Relaxed surfaces of FeP (Pnma)

Miller indices refer to the conventional cell with roughly a = 5.2 Å, b = 3.0 Å, c = 5.8 Å. A slab's termination, or an adsorbate's site, needn't be the most stable one. Unless it was free, the lattice is the bulk crystal's, which may come from another functional.

A (011) slab with O added as an adsorbate (Fe12OP12, net moment 4.3 μB), relaxed in RPBE with the first 14 atoms held:
25
Lattice="5.1933 0 0 0 6.5656 0 0 0 21.2946" pbc="T T F"
P 3.535 0.713 5.845
P 4.254 3.996 5.845
Fe 5.177 2.035 6.685
Fe 2.613 5.318 6.685
Fe 2.667 2.596 6.926
Fe 5.123 5.879 6.926
P 1.613 0.684 7.435
P 0.984 3.967 7.435
P 4.192 2.564 8.595
P 3.598 5.846 8.595
Fe 0.001 0.671 9.331
Fe 2.595 3.954 9.331
Fe 2.598 1.173 9.465
Fe 5.192 4.455 9.465
P 1.004 2.561 10.176
P 1.599 5.838 10.168
P 4.245 1.181 11.349
P 3.585 4.467 11.356
Fe 0.084 5.837 11.832
Fe 2.549 2.531 11.851
Fe 0.048 3.119 12.061
Fe 2.576 6.438 12.056
P 0.923 1.17 12.933
P 1.594 4.466 12.956
O 2.019 4.567 14.402
